Relaxed point defects in Cs2NdLaSe4 (P2/m)

Each is one defect in a periodic cell, named by the atoms that it adds and removes. Nearby atoms may have rearranged, and its site needn't be the most stable one. Unless it was free, the lattice is the bulk crystal's, which may come from another functional.

Cs in place of one La atom (Cs13La5Nd6Se24, charge -1, atomic moments summing to 0.6 μB), relaxed in r2SCAN+rVV10:
48
Lattice="5.0841 0 8.333 10.1664 0 -8.3309 0 13.2052 0" pbc="T T T"
Nd 10.164 8.803 -8.322
Se 11.111 2.195 -6.678
Cs 8.893 2.197 -4.164
Cs 8.894 6.568 -4.167
Cs 12.687 8.798 -4.194
Cs 8.895 11.032 -4.166
Cs 5.034 0.005 -4.122
Cs 5.034 4.39 -4.125
Cs 5.098 8.802 -4.138
Se 6.671 2.2 -1.654
Se 2.325 4.638 -1.75
Se 2.323 12.956 -1.75
Se 13.974 2.195 -1.629
Se 10.186 4.419 -1.617
Se 6.395 6.586 -1.615
Se 13.958 6.651 -1.618
Se 10.123 8.799 -1.644
Se 6.395 11.01 -1.612
Se 13.959 10.951 -1.622
Se 10.181 13.18 -1.612
Se 2.534 8.813 -1.548
Cs 3.81 2.196 0.002
La 11.433 2.198 0
Nd 7.664 4.426 0.036
Nd 15.22 4.427 -0.043
La 3.802 6.568 -0.015
La 11.432 6.62 -0.001
Nd 7.631 8.798 -0.012
La 3.816 11.036 0.012
La 11.432 10.979 -0.001
Nd 7.655 13.174 0.042
Nd 15.216 13.171 -0.037
Se 5.091 8.79 1.541
Se 8.896 2.198 1.632
Se 12.693 4.422 1.607
Se 1.225 6.591 1.611
Se 8.91 6.648 1.626
Se 12.754 8.8 1.637
Se 1.227 11.012 1.617
Se 8.911 10.952 1.624
Se 12.689 13.18 1.609
Se 5.301 4.648 1.742
Se 5.299 12.96 1.747
Cs 2.584 0.002 4.118
Cs 2.582 4.39 4.119
Cs 6.353 2.197 4.166
Cs 6.356 6.817 4.168
Cs 6.354 10.783 4.16

Cs in place of one Nd atom (Cs13La6Nd5Se24, charge -2), relaxed in r2SCAN+rVV10:
48
Lattice="5.0841 0 8.333 10.1664 0 -8.3309 0 13.2052 0" pbc="T T T"
Cs 8.936 2.172 -4.225
Cs 8.906 6.599 -4.194
Cs 8.942 11.03 -4.228
Se 13.804 2.504 -1.756
Se 13.802 10.697 -1.764
Se 2.86 0.001 -1.694
Se 6.427 2.221 -1.605
Se 2.532 4.39 -1.64
Se 10.1 4.438 -1.62
Se 6.361 6.601 -1.639
Se 2.536 8.802 -1.643
Se 10.103 8.761 -1.624
Se 6.424 10.979 -1.603
Se 10.105 13.203 -1.646
Se 14.023 6.602 -1.521
La 3.824 2.204 0.026
La 11.429 2.194 -0.023
Nd 7.623 4.409 -0.002
La 3.803 6.596 -0.008
La 11.439 6.601 0.004
Nd 0.004 8.84 -0.003
Nd 7.629 8.793 -0.003
La 3.817 11 0.023
La 11.43 11.007 -0.027
Nd 7.626 13.204 -0.002
Cs 15.245 13.199 0.005
Se 1.223 6.603 1.527
Se 5.141 -0.001 1.638
Se 8.82 2.225 1.603
Se 5.153 4.445 1.623
Se 12.716 4.397 1.634
Se 8.885 6.601 1.638
Se 5.152 8.756 1.614
Se 12.718 8.807 1.632
Se 8.823 10.98 1.601
Se 12.387 13.203 1.701
Se 1.446 2.504 1.76
Se 1.448 10.699 1.76
Cs 6.307 2.175 4.219
Cs 10.167 4.352 4.165
Cs 2.543 4.663 4.166
Cs 6.348 6.6 4.192
Cs 2.543 8.542 4.165
Cs 10.168 8.849 4.162
Cs 6.308 11.028 4.222
Cs 2.542 13.199 4.167
Cs 10.167 13.204 4.16
Nd 5.086 4.368 8.33

Cs in place of one Nd atom (Cs13La6Nd5Se24, charge -1, atomic moments summing to 0.6 μB), relaxed in r2SCAN+rVV10:
48
Lattice="5.0841 0 8.333 10.1664 0 -8.3309 0 13.2052 0" pbc="T T T"
Cs 10.165 13.203 -8.33
Cs 8.921 2.184 -4.207
Cs 12.708 4.633 -4.156
Cs 8.884 6.598 -4.184
Cs 5.083 8.84 -4.164
Cs 8.93 11.016 -4.213
Se 13.82 2.492 -1.752
Se 2.842 0.001 -1.7
Se 13.825 10.701 -1.743
Se 6.429 2.22 -1.609
Se 2.527 4.394 -1.626
Se 10.102 4.44 -1.619
Se 6.364 6.598 -1.63
Se 14.018 6.621 -1.556
Se 2.529 8.805 -1.625
Se 10.108 8.764 -1.622
Se 6.421 10.982 -1.603
Se 10.115 13.201 -1.633
Nd 7.62 -0.001 -0.002
La 3.856 2.211 0.007
La 11.412 2.213 -0.025
Nd 7.626 4.412 -0.001
La 3.82 6.602 -0.017
La 11.429 6.601 0.013
Nd 0.018 8.803 0.022
Nd 7.622 8.789 -0.005
La 3.841 10.989 0.023
La 11.397 10.99 -0.011
Se 5.131 0 1.635
Se 8.827 2.219 1.599
Se 5.141 4.439 1.618
Se 12.722 4.399 1.621
Se 1.231 6.58 1.556
Se 8.884 6.603 1.625
Se 5.149 8.761 1.618
Se 12.724 8.805 1.623
Se 8.821 10.982 1.602
Se 1.428 2.503 1.739
Se 1.433 10.707 1.75
Se 12.403 13.201 1.699
Cs 6.318 2.184 4.21
Cs 10.167 4.361 4.164
Cs 6.367 6.603 4.183
Cs 2.544 8.568 4.156
Cs 6.326 11.017 4.205
Cs 2.544 13.203 4.163
Cs 10.166 13.203 4.167
Nd 5.066 4.398 8.305

La in place of one Se atom (Cs12La7Nd6Se23, charge +1, atomic moments summing to 0.8 μB), loosely relaxed in r2SCAN+rVV10:
48
Lattice="5.0841 0 8.333 10.1664 0 -8.3309 0 13.2052 0" pbc="T T T"
Nd 10.144 8.809 -8.222
Cs 9.398 2.189 -4.408
Cs 5.082 13.187 -4.165
Cs 8.82 6.568 -4.077
Cs 5.046 8.805 -4.088
Cs 12.557 8.799 -4.136
Cs 8.824 11.031 -4.087
Cs 12.742 4.554 -4.009
Cs 12.735 13.054 -4.02
Se 7.089 2.201 -2.001
Se 10.214 4.451 -1.551
Se 13.94 6.715 -1.567
Se 13.941 10.872 -1.581
Se 10.211 13.143 -1.556
Se 13.98 2.197 -1.504
Se 6.289 6.57 -1.548
Se 2.462 8.791 -1.549
Se 10.035 8.802 -1.547
Se 6.293 11.039 -1.53
Se 2.381 0.137 -1.436
Se 2.395 4.26 -1.424
La 4.577 2.217 -0.743
Nd 7.67 4.418 0.015
Nd 15.012 4.564 -0.02
Nd 15.011 13.038 -0.031
Nd 7.712 13.182 0.009
La 11.389 2.204 0.05
La 3.76 6.584 0.077
La 11.341 6.652 0.095
Nd 7.523 8.795 0.052
La 11.361 10.939 0.09
La 3.73 11.028 0.055
La 2.471 2.187 0.93
Se 5.027 0.178 1.511
Se 5.04 4.254 1.535
Se 8.814 2.199 1.664
Se 12.659 4.415 1.686
Se 1.192 6.541 1.672
Se 8.803 6.633 1.676
Se 5.018 8.818 1.689
Se 12.718 8.799 1.711
Se 8.803 10.99 1.663
Se 1.188 11.06 1.684
Se 12.657 13.187 1.675
Cs 6.269 2.197 4.198
Cs 10.147 4.423 4.167
Cs 6.307 6.543 4.205
Cs 6.319 11.066 4.212

La in place of one Se atom (Cs12La7Nd6Se23, charge +3, atomic moments summing to 0.9 μB), loosely relaxed in r2SCAN+rVV10:
48
Lattice="5.0841 0 8.333 10.1664 0 -8.3309 0 13.2052 0" pbc="T T T"
Nd 10.145 8.8 -8.191
Cs 9.391 2.196 -4.413
Cs 8.818 6.565 -4.073
Cs 5.052 8.802 -4.072
Cs 12.51 8.805 -4.146
Cs 8.814 11.035 -4.071
Cs 12.735 4.602 -3.953
Cs 12.727 13.001 -3.959
Se 7.168 2.198 -1.97
Se 13.899 2.195 -1.613
Se 10.215 4.454 -1.553
Se 13.935 6.739 -1.573
Se 13.933 10.864 -1.566
Se 10.212 13.143 -1.551
Se 6.29 6.532 -1.497
Se 2.455 8.81 -1.529
Se 10.032 8.799 -1.513
Se 6.285 11.071 -1.491
Se 2.387 0.258 -1.328
Se 2.388 4.154 -1.343
La 4.582 2.206 -1.047
Nd 14.95 4.531 -0.097
Nd 14.949 13.069 -0.096
Nd 7.766 4.436 0.015
Nd 7.764 13.168 0.019
La 11.379 2.197 0.063
La 3.737 6.588 0.056
La 11.362 6.658 0.107
Nd 7.517 8.8 0.058
La 11.355 10.941 0.112
La 3.739 11.024 0.069
La 2.621 2.212 1.306
Se 4.98 0.297 1.414
Se 4.978 4.111 1.403
Se 1.172 6.423 1.645
Se 1.163 11.176 1.646
Se 12.686 0.006 1.673
Se 8.818 2.201 1.68
Se 12.688 4.388 1.672
Se 8.791 6.618 1.671
Se 4.991 8.802 1.69
Se 12.731 8.801 1.715
Se 8.785 10.986 1.674
Cs 10.19 4.474 4.102
Cs 10.182 13.132 4.106
Cs 6.296 2.203 4.166
Cs 6.313 6.531 4.217
Cs 6.307 11.077 4.218

La in place of one Se atom (Cs12La7Nd6Se23, charge +5), loosely relaxed in r2SCAN+rVV10:
48
Lattice="5.0841 0 8.333 10.1664 0 -8.3309 0 13.2052 0" pbc="T T T"
Nd 10.147 8.804 -8.117
Cs 9.428 2.198 -4.425
Cs 12.435 8.797 -4.194
Cs 8.807 6.581 -4.043
Cs 5.06 8.805 -4.035
Cs 8.801 11.024 -4.039
Cs 12.786 4.548 -3.93
Cs 12.775 13.059 -3.93
Se 7.158 2.202 -2.049
Se 13.882 6.865 -1.624
Se 13.882 10.743 -1.626
Se 10.238 4.419 -1.536
Se 6.271 6.485 -1.489
Se 2.425 8.809 -1.481
Se 10.013 8.803 -1.504
Se 6.27 11.121 -1.475
Se 10.234 13.18 -1.526
Se 2.409 0.274 -1.357
Se 2.414 4.122 -1.374
Se 14.194 2.194 -1.341
La 4.718 2.189 -0.957
Nd 14.931 4.771 -0.182
Nd 14.932 12.828 -0.17
Nd 7.813 4.465 0.019
Nd 7.491 8.797 0.043
Nd 7.806 13.148 0.023
La 11.464 2.201 0.106
La 3.754 6.609 0.06
La 11.327 6.701 0.128
La 11.333 10.901 0.13
La 3.755 11 0.079
La 2.365 2.211 0.916
Se 4.756 0.4 1.444
Se 4.763 4.006 1.424
Se 8.834 2.204 1.643
Se 12.767 4.434 1.647
Se 1.188 6.367 1.669
Se 8.776 6.626 1.686
Se 4.974 8.797 1.698
Se 12.724 8.8 1.744
Se 8.771 10.983 1.68
Se 1.184 11.222 1.68
Se 12.758 13.173 1.654
Cs 6.314 2.197 4.129
Cs 10.216 4.477 4.105
Cs 10.203 13.13 4.113
Cs 6.326 6.603 4.218
Cs 6.311 11.007 4.221

La in place of one Se atom (Cs12La7Nd6Se23, charge -1), loosely relaxed in r2SCAN+rVV10:
48
Lattice="5.0841 0 8.333 10.1664 0 -8.3309 0 13.2052 0" pbc="T T T"
Cs 8.911 2.189 -4.175
Cs 8.886 6.602 -4.161
Cs 8.914 11.016 -4.176
Cs 12.644 -0.001 -4.119
Se 2.449 0.004 -1.719
Se 6.423 2.269 -1.717
Se 6.424 10.932 -1.722
Se 14.002 2.203 -1.594
Se 10.161 4.402 -1.617
Se 6.372 6.601 -1.597
Se 14.059 6.6 -1.593
Se 10.162 8.802 -1.621
Se 14.002 11.001 -1.595
Se 10.07 13.203 -1.588
Se 2.589 4.326 -1.541
Se 2.585 8.874 -1.54
Nd 0.041 0 -0.001
La 3.947 2.008 0.023
La 11.397 2.188 0.015
Nd 0.049 4.371 0.02
Nd 7.617 4.378 -0.005
La 3.853 6.604 0.045
La 11.461 6.603 -0.009
Nd 0.046 8.833 0.023
Nd 7.62 8.828 -0.004
La 11.398 11.015 0.015
La 3.947 11.198 0.019
Nd 7.416 13.203 -0.028
Se 12.731 0 1.598
Se 1.272 2.172 1.63
Se 8.84 2.199 1.619
Se 12.751 4.396 1.604
Se 1.263 6.604 1.628
Se 8.899 6.602 1.579
Se 12.75 8.809 1.608
Se 1.273 11.034 1.625
Se 8.84 11.007 1.618
Se 5.149 4.393 1.652
Se 5.156 8.819 1.653
La 5.127 13.195 1.783
Cs 10.158 0.002 4.155
Cs 6.399 2.303 4.229
Cs 2.57 4.393 4.166
Cs 10.16 4.418 4.158
Cs 6.439 6.598 4.205
Cs 2.576 8.812 4.167
Cs 10.159 8.781 4.155
Cs 6.41 10.905 4.242

La in place of one Se atom (Cs12La7Nd6Se23, charge -3), loosely relaxed in r2SCAN+rVV10:
48
Lattice="5.0841 0 8.333 10.1664 0 -8.3309 0 13.2052 0" pbc="T T T"
Nd 10.189 8.8 -8.283
Cs 8.973 6.535 -4.19
Cs 5.092 8.799 -4.154
Cs 8.968 11.067 -4.197
Cs 8.754 2.196 -4.069
Se 2.535 4.475 -1.754
Se 2.542 13.13 -1.764
Se 13.919 2.196 -1.711
Se 6.289 2.202 -1.556
Se 10.15 4.42 -1.601
Se 6.403 6.589 -1.641
Se 2.52 8.799 -1.627
Se 10.149 8.804 -1.62
Se 6.406 11.016 -1.642
Se 10.142 13.179 -1.593
Se 14.046 6.63 -1.542
Se 14.043 10.978 -1.534
Nd 7.59 0.017 0.013
Nd 0.102 0.108 -0.048
La 11.486 2.202 -0.018
Nd 0.107 4.286 -0.027
Nd 7.603 4.386 0.007
La 3.795 6.564 -0.013
La 11.492 6.594 0.022
Nd 7.636 8.803 -0.022
La 3.788 11.038 -0.013
La 11.491 11.013 0.032
La 3.551 2.201 0.07
Se 12.709 0.017 1.631
Se 8.862 2.201 1.607
Se 12.714 4.388 1.629
Se 5.146 4.458 1.618
Se 1.308 6.641 1.636
Se 8.873 6.63 1.608
Se 5.119 8.805 1.569
Se 1.308 10.981 1.63
Se 8.866 10.98 1.611
Se 5.133 13.149 1.63
Se 12.753 8.802 1.702
La 1.312 2.189 1.94
Cs 6.276 2.199 4.14
Cs 10.169 0.024 4.16
Cs 10.167 4.381 4.161
Cs 6.333 6.658 4.165
Cs 2.576 8.802 4.175
Cs 6.332 10.947 4.165
Cs 2.753 4.625 4.267
Cs 2.711 12.968 4.275

La in place of one Se atom (Cs12La7Nd6Se23, charge +2, atomic moments summing to 1.4 μB), relaxed in r2SCAN+rVV10:
48
Lattice="5.0841 0 8.333 10.1664 0 -8.3309 0 13.2052 0" pbc="T T T"
Nd 10.15 8.802 -8.21
Cs 9.376 2.199 -4.386
Cs 8.836 6.57 -4.073
Cs 5.045 8.807 -4.082
Cs 12.548 8.802 -4.141
Cs 8.83 11.035 -4.07
Cs 12.753 4.543 -3.992
Cs 12.75 13.064 -3.99
Se 7.084 2.203 -1.974
Se 13.923 6.75 -1.579
Se 13.926 10.851 -1.582
Se 14.025 2.2 -1.459
Se 10.21 4.437 -1.543
Se 6.304 6.56 -1.513
Se 2.463 8.804 -1.543
Se 10.044 8.801 -1.528
Se 6.301 11.05 -1.516
Se 10.209 13.168 -1.544
Se 2.384 0.154 -1.418
Se 2.386 4.237 -1.431
La 4.575 2.188 -0.818
Nd 7.726 4.44 0.024
Nd 14.991 4.622 -0.041
Nd 14.98 12.981 -0.041
Nd 7.728 13.165 0.026
La 11.406 2.201 0.08
La 3.744 6.584 0.058
La 11.358 6.657 0.101
Nd 7.529 8.806 0.055
La 11.357 10.949 0.097
La 3.753 11.015 0.066
La 2.407 2.198 0.929
Se 5.007 0.206 1.479
Se 4.997 4.184 1.469
Se 8.819 2.203 1.661
Se 12.681 4.415 1.689
Se 1.195 6.53 1.676
Se 8.796 6.624 1.669
Se 5.015 8.799 1.68
Se 12.723 8.805 1.71
Se 8.801 10.986 1.67
Se 1.195 11.076 1.671
Se 12.675 13.191 1.69
Cs 10.158 4.453 4.136
Cs 10.157 13.157 4.135
Cs 6.262 2.201 4.157
Cs 6.299 6.546 4.2
Cs 6.305 11.063 4.199

La in place of one Se atom (Cs12La7Nd6Se23, charge +4, atomic moments summing to 0.5 μB), loosely relaxed in r2SCAN+rVV10:
48
Lattice="5.0841 0 8.333 10.1664 0 -8.3309 0 13.2052 0" pbc="T T T"
Nd 10.142 8.804 -8.144
Cs 9.383 2.198 -4.427
Cs 12.475 8.8 -4.161
Cs 8.819 6.573 -4.051
Cs 5.066 8.805 -4.052
Cs 12.75 4.523 -3.958
Cs 8.815 11.032 -4.047
Cs 12.741 13.081 -3.957
Se 7.202 2.199 -1.975
Se 13.904 6.803 -1.603
Se 13.9 10.805 -1.599
Se 10.236 4.443 -1.534
Se 6.281 6.508 -1.499
Se 2.438 8.808 -1.502
Se 10.015 8.801 -1.519
Se 6.279 11.098 -1.493
Se 10.233 13.16 -1.532
Se 2.379 0.248 -1.35
Se 14.101 2.195 -1.408
Se 2.381 4.151 -1.368
La 4.635 2.2 -1.075
Nd 14.945 4.704 -0.122
Nd 14.94 12.898 -0.11
Nd 7.78 4.438 0.022
Nd 7.502 8.8 0.044
Nd 7.778 13.169 0.025
La 11.43 2.2 0.085
La 3.748 6.596 0.052
La 11.328 6.691 0.12
La 11.325 10.913 0.122
La 3.752 11.008 0.065
La 2.498 2.203 1.058
Se 4.869 0.363 1.396
Se 4.872 4.042 1.382
Se 8.846 2.202 1.687
Se 12.72 4.432 1.66
Se 1.19 6.426 1.67
Se 8.775 6.625 1.686
Se 4.983 8.795 1.686
Se 12.728 8.803 1.737
Se 8.771 10.981 1.687
Se 1.188 11.174 1.676
Se 12.712 13.173 1.666
Cs 6.288 2.199 4.147
Cs 10.218 4.484 4.111
Cs 10.206 13.12 4.115
Cs 6.313 6.577 4.221
Cs 6.304 11.031 4.222

La in place of one Se atom (Cs12La7Nd6Se23, charge -2, atomic moments summing to 0.4 μB), relaxed in r2SCAN+rVV10:
48
Lattice="5.0841 0 8.333 10.1664 0 -8.3309 0 13.2052 0" pbc="T T T"
Cs 8.918 2.182 -4.167
Cs 8.893 6.6 -4.158
Cs 8.922 11.02 -4.167
Cs 12.463 13.2 -4.099
Se 6.403 2.287 -1.758
Se 6.404 10.913 -1.763
Se 2.468 0.002 -1.685
Se 13.995 2.214 -1.576
Se 10.167 4.398 -1.628
Se 6.376 6.599 -1.613
Se 14.054 6.6 -1.599
Se 10.169 8.802 -1.63
Se 13.994 10.986 -1.576
Se 10.143 13.203 -1.58
Se 2.583 4.36 -1.53
Se 2.581 8.847 -1.529
Nd 7.47 13.202 -0.143
La 11.401 2.182 0.024
Nd 0.052 4.362 0.025
Nd 7.608 4.36 -0.02
La 3.856 6.605 0.05
La 11.463 6.601 -0.017
Nd 0.051 8.84 0.025
Nd 7.609 8.842 -0.02
La 11.397 11.02 0.025
Nd 0.041 13.203 -0.01
La 3.957 2.015 0.066
La 3.964 11.2 0.071
Se 12.729 -0.001 1.62
Se 1.222 2.18 1.619
Se 8.844 2.215 1.609
Se 12.743 4.411 1.619
Se 1.265 6.602 1.644
Se 8.889 6.601 1.551
Se 12.743 8.793 1.619
Se 1.225 11.023 1.616
Se 8.842 10.989 1.61
La 5.243 0.011 1.746
Se 5.177 4.421 1.663
Se 5.183 8.79 1.664
Cs 10.115 0 4.149
Cs 2.596 4.34 4.147
Cs 2.599 8.862 4.146
Cs 10.129 4.427 4.155
Cs 6.444 6.6 4.215
Cs 10.127 8.769 4.154
Cs 6.423 2.336 4.27
Cs 6.424 10.88 4.273

La in place of one Cs atom (Cs11La7Nd6Se24, charge +2), loosely relaxed in r2SCAN+rVV10:
48
Lattice="5.0841 0 8.333 10.1664 0 -8.3309 0 13.2052 0" pbc="T T T"
Nd 10.194 8.803 -8.282
Nd 10.179 0.001 -8.184
Nd 10.176 4.4 -8.181
Se 11.229 2.201 -6.329
La 8.89 2.208 -4.243
Cs 8.897 6.773 -4.161
Cs 8.89 10.84 -4.167
Se 6.545 2.201 -1.99
Se 10.108 0.163 -1.917
Se 10.107 4.234 -1.926
Se 6.345 6.628 -1.667
Se 6.344 10.98 -1.661
Se 2.48 8.802 -1.611
Se 10.208 8.811 -1.564
Se 2.456 0.043 -1.518
Se 14.04 2.2 -1.464
Se 2.456 4.358 -1.512
Se 14.008 6.538 -1.476
Se 14.01 11.065 -1.474
Nd 7.626 -0.001 -0.159
Nd 7.623 4.405 -0.16
La 3.836 2.198 -0.017
La 11.431 2.2 -0.021
La 3.817 6.617 0.003
La 11.425 6.622 -0.013
Nd 7.593 8.802 -0.042
La 3.811 10.993 0.002
La 11.434 10.993 0.001
Se 5.175 0.044 1.514
Se 8.844 2.205 1.457
Se 5.172 4.357 1.512
Se 8.869 6.546 1.483
Se 8.866 11.063 1.484
Se 5.142 8.808 1.618
Se 12.659 8.799 1.559
Se 1.279 6.622 1.662
Se 1.275 10.983 1.664
Se 12.778 0.189 1.94
Se 12.78 4.212 1.944
Cs 9.942 4.462 4.142
Cs 10.085 8.799 4.114
Cs 9.935 13.151 4.145
Cs 6.356 2.199 4.165
Cs 2.768 4.45 4.192
Cs 6.357 6.555 4.163
Cs 2.622 8.808 4.22
Cs 6.355 11.053 4.168
Cs 2.761 13.153 4.195

La in place of one Cs atom (Cs11La7Nd6Se24, charge +1, atomic moments summing to 0.4 μB), relaxed in r2SCAN+rVV10:
48
Lattice="5.0841 0 8.333 10.1664 0 -8.3309 0 13.2052 0" pbc="T T T"
Nd 10.179 8.794 -8.271
Nd 10.155 0.004 -8.18
Nd 10.156 4.408 -8.173
Se 11.242 2.2 -6.362
La 8.888 2.205 -4.246
Cs 8.905 6.722 -4.162
Cs 8.887 10.891 -4.168
Se 6.513 2.202 -1.953
Se 10.106 0.131 -1.887
Se 10.096 4.249 -1.908
Se 6.345 6.624 -1.657
Se 6.334 10.986 -1.663
Se 2.481 8.805 -1.618
Se 10.206 8.811 -1.557
Se 2.456 0.043 -1.519
Se 14.049 2.207 -1.477
Se 2.458 4.357 -1.519
Se 14.014 6.549 -1.505
Se 14.019 11.051 -1.491
Nd 7.648 0.002 -0.164
Nd 7.646 4.393 -0.159
Nd 7.611 8.811 -0.056
La 3.847 2.2 -0.026
La 11.43 2.198 -0.008
La 3.812 6.617 -0.001
La 11.435 6.566 -0.008
La 3.811 10.992 0.004
La 11.436 11.045 0.005
Se 5.171 0.043 1.519
Se 8.83 2.199 1.488
Se 5.17 4.361 1.517
Se 8.855 6.556 1.494
Se 8.859 11.057 1.507
Se 5.143 8.804 1.62
Se 12.669 8.798 1.559
Se 1.294 6.622 1.67
Se 1.28 10.983 1.66
Se 12.783 0.164 1.909
Se 12.776 4.252 1.9
Cs 9.985 4.449 4.126
Cs 10.108 8.803 4.11
Cs 9.99 13.162 4.129
Cs 6.357 2.201 4.163
Cs 2.718 4.442 4.2
Cs 6.35 6.563 4.171
Cs 2.6 8.804 4.223
Cs 6.358 11.044 4.166
Cs 2.717 13.164 4.207

Nd in place of one Se atom (Cs12La6Nd7Se23, charge +1, atomic moments summing to 1.8 μB), loosely relaxed in r2SCAN+rVV10:
48
Lattice="5.0841 0 8.333 10.1664 0 -8.3309 0 13.2052 0" pbc="T T T"
Nd 10.176 8.825 -8.264
Cs 9.048 2.164 -4.247
Cs 12.615 8.874 -4.217
Cs 8.889 11.002 -4.158
Cs 8.873 6.546 -4.145
Cs 5.072 8.772 -4.143
Cs 12.753 4.635 -3.706
Se 6.617 2.151 -1.758
Se 2.491 13.072 -1.708
Se 13.937 2.156 -1.614
Se 6.354 6.534 -1.607
Se 13.885 6.883 -1.615
Se 2.468 8.746 -1.62
Se 10.096 8.783 -1.598
Se 6.369 10.96 -1.608
Se 14.025 11.006 -1.607
Se 10.168 13.156 -1.61
Se 10.12 4.405 -1.54
Se 2.375 4.226 -1.401
La 4.097 1.952 -0.367
Nd 14.885 4.574 -0.231
La 11.393 2.149 0.035
Nd 7.609 4.358 0.018
La 3.799 6.583 -0.042
Nd 7.577 8.762 -0.012
La 3.807 10.935 -0.025
La 11.447 10.967 0.006
Nd 7.689 13.107 -0.009
La 11.324 6.65 0.091
Se 8.83 2.146 1.621
Nd 2.117 3.63 1.65
Se 5.024 4.264 1.567
Se 12.656 4.387 1.636
Se 1.209 6.504 1.596
Se 8.783 6.577 1.648
Se 5.065 8.731 1.611
Se 8.875 10.938 1.594
Se 1.244 11.072 1.585
Se 5.113 13.158 1.558
Se 12.791 13.186 1.588
Se 12.732 8.802 1.664
Cs 6.331 10.911 4.121
Cs 10.222 13.112 4.111
Cs 2.565 13.172 4.146
Cs 6.293 2.125 4.156
Cs 10.086 4.357 4.197
Cs 6.296 6.514 4.186
Nd 5.066 13.148 8.242

Nd in place of one Se atom (Cs12La6Nd7Se23, charge +3, atomic moments summing to 0.9 μB), loosely relaxed in r2SCAN+rVV10:
48
Lattice="5.0841 0 8.333 10.1664 0 -8.3309 0 13.2052 0" pbc="T T T"
Nd 10.138 8.799 -8.189
Cs 9.419 2.196 -4.443
Cs 8.82 6.574 -4.072
Cs 5.06 8.805 -4.067
Cs 12.512 8.805 -4.145
Cs 8.813 11.027 -4.067
Cs 12.725 4.563 -3.978
Cs 12.715 13.035 -3.975
Se 7.18 2.197 -1.982
Se 13.925 2.194 -1.586
Se 13.941 6.717 -1.568
Se 13.939 10.884 -1.558
Se 10.214 4.463 -1.545
Se 6.279 6.527 -1.509
Se 2.452 8.807 -1.524
Se 10.028 8.799 -1.526
Se 6.277 11.079 -1.511
Se 10.212 13.138 -1.54
Se 2.392 0.254 -1.322
Se 2.391 4.147 -1.34
La 4.585 2.202 -1.072
Nd 14.979 4.527 -0.069
Nd 14.975 13.078 -0.069
Nd 7.754 4.436 0.016
Nd 7.51 8.803 0.042
Nd 7.752 13.166 0.02
La 11.394 2.2 0.057
La 3.73 6.583 0.059
La 11.358 6.676 0.105
La 11.35 10.925 0.111
La 3.74 11.019 0.069
Nd 2.62 2.195 1.223
Se 4.947 0.309 1.416
Se 4.94 4.089 1.401
Se 1.168 11.15 1.648
Se 8.825 2.201 1.683
Se 12.683 4.406 1.669
Se 1.174 6.452 1.655
Se 8.786 6.621 1.673
Se 4.991 8.796 1.685
Se 12.727 8.802 1.723
Se 8.782 10.983 1.68
Se 12.68 13.199 1.672
Cs 10.201 4.472 4.114
Cs 10.19 13.132 4.117
Cs 6.275 2.2 4.176
Cs 6.311 6.543 4.22
Cs 6.305 11.064 4.22

Nd in place of one Se atom (Cs12La6Nd7Se23, charge +5), loosely relaxed in r2SCAN+rVV10:
48
Lattice="5.0841 0 8.333 10.1664 0 -8.3309 0 13.2052 0" pbc="T T T"
Nd 10.158 8.805 -8.221
Cs 12.327 8.798 -4.32
Cs 9.19 2.199 -4.199
Cs 5.144 4.436 -4.17
Cs 5.129 13.162 -4.166
Cs 8.825 6.584 -4.077
Cs 5.094 8.805 -4.063
Cs 8.816 11.019 -4.071
Se 6.846 2.195 -1.779
Se 13.764 6.974 -1.777
Se 13.771 10.649 -1.773
Se 10.267 4.411 -1.559
Se 10.267 13.19 -1.561
Se 6.329 6.551 -1.498
Se 2.495 8.803 -1.476
Se 10.021 8.802 -1.533
Se 6.323 11.049 -1.493
Se 14.231 2.197 -1.423
Se 2.39 0.225 -1.307
Se 2.401 4.175 -1.337
Nd 14.84 4.994 -0.328
Nd 14.846 12.615 -0.296
La 4.586 2.19 -0.249
Nd 7.796 4.489 0.049
Nd 7.798 13.11 0.05
La 11.409 2.199 0.099
La 3.842 6.626 0.095
La 11.285 6.707 0.108
Nd 7.543 8.802 0.063
La 11.285 10.901 0.109
La 3.839 10.973 0.108
Nd 1.235 2.221 0.205
Se 1.139 6.431 1.549
Se 5.123 0.077 1.619
Se 8.915 2.2 1.635
Se 5.111 4.314 1.614
Se 12.862 4.402 1.586
Se 1.139 11.156 1.571
Se 12.849 13.204 1.6
Se 8.827 6.639 1.703
Se 5.017 8.797 1.719
Se 12.753 8.804 1.676
Se 8.827 10.965 1.703
Cs 6.467 2.191 4.091
Cs 2.586 4.492 4.211
Cs 6.392 6.627 4.204
Cs 6.397 10.978 4.202
Cs 2.59 13.122 4.213

Nd in place of one Se atom (Cs12La6Nd7Se23, charge -1), loosely relaxed in r2SCAN+rVV10:
48
Lattice="5.0841 0 8.333 10.1664 0 -8.3309 0 13.2052 0" pbc="T T T"
Cs 8.899 2.186 -4.182
Cs 8.884 6.6 -4.176
Cs 8.901 11.018 -4.183
Cs 12.662 13.203 -4.167
Se 2.44 -0.001 -1.724
Se 6.412 2.261 -1.709
Se 6.411 10.94 -1.718
Se 10.048 0 -1.594
Se 13.986 2.197 -1.617
Se 2.579 4.302 -1.566
Se 10.152 4.4 -1.632
Se 6.365 6.601 -1.612
Se 14.044 6.6 -1.607
Se 10.152 8.8 -1.629
Se 2.574 8.899 -1.569
Se 13.986 11.005 -1.614
Nd 0.026 0 -0.018
La 3.926 2.005 0.022
La 11.391 2.186 0
Nd 0.037 4.366 -0.006
Nd 7.609 4.379 -0.017
La 3.832 6.607 0.013
La 11.447 6.6 -0.018
Nd 0.036 8.835 -0.002
Nd 7.607 8.829 -0.016
La 11.388 11.019 0.001
La 3.931 11.195 0.02
Nd 7.411 13.199 -0.018
Se 12.72 0.001 1.59
Se 1.253 2.174 1.616
Se 8.833 2.2 1.607
Se 5.131 4.405 1.629
Se 12.745 4.394 1.588
Se 1.25 6.601 1.6
Se 8.888 6.605 1.569
Se 5.138 8.807 1.633
Se 12.743 8.811 1.588
Se 1.253 11.032 1.612
Se 8.833 11.003 1.611
Nd 5.102 13.198 1.737
Cs 2.556 4.396 4.148
Cs 10.151 4.407 4.148
Cs 2.563 8.809 4.147
Cs 10.149 8.793 4.149
Cs 10.149 0 4.155
Cs 6.357 2.252 4.168
Cs 6.43 6.601 4.189
Cs 6.37 10.948 4.186
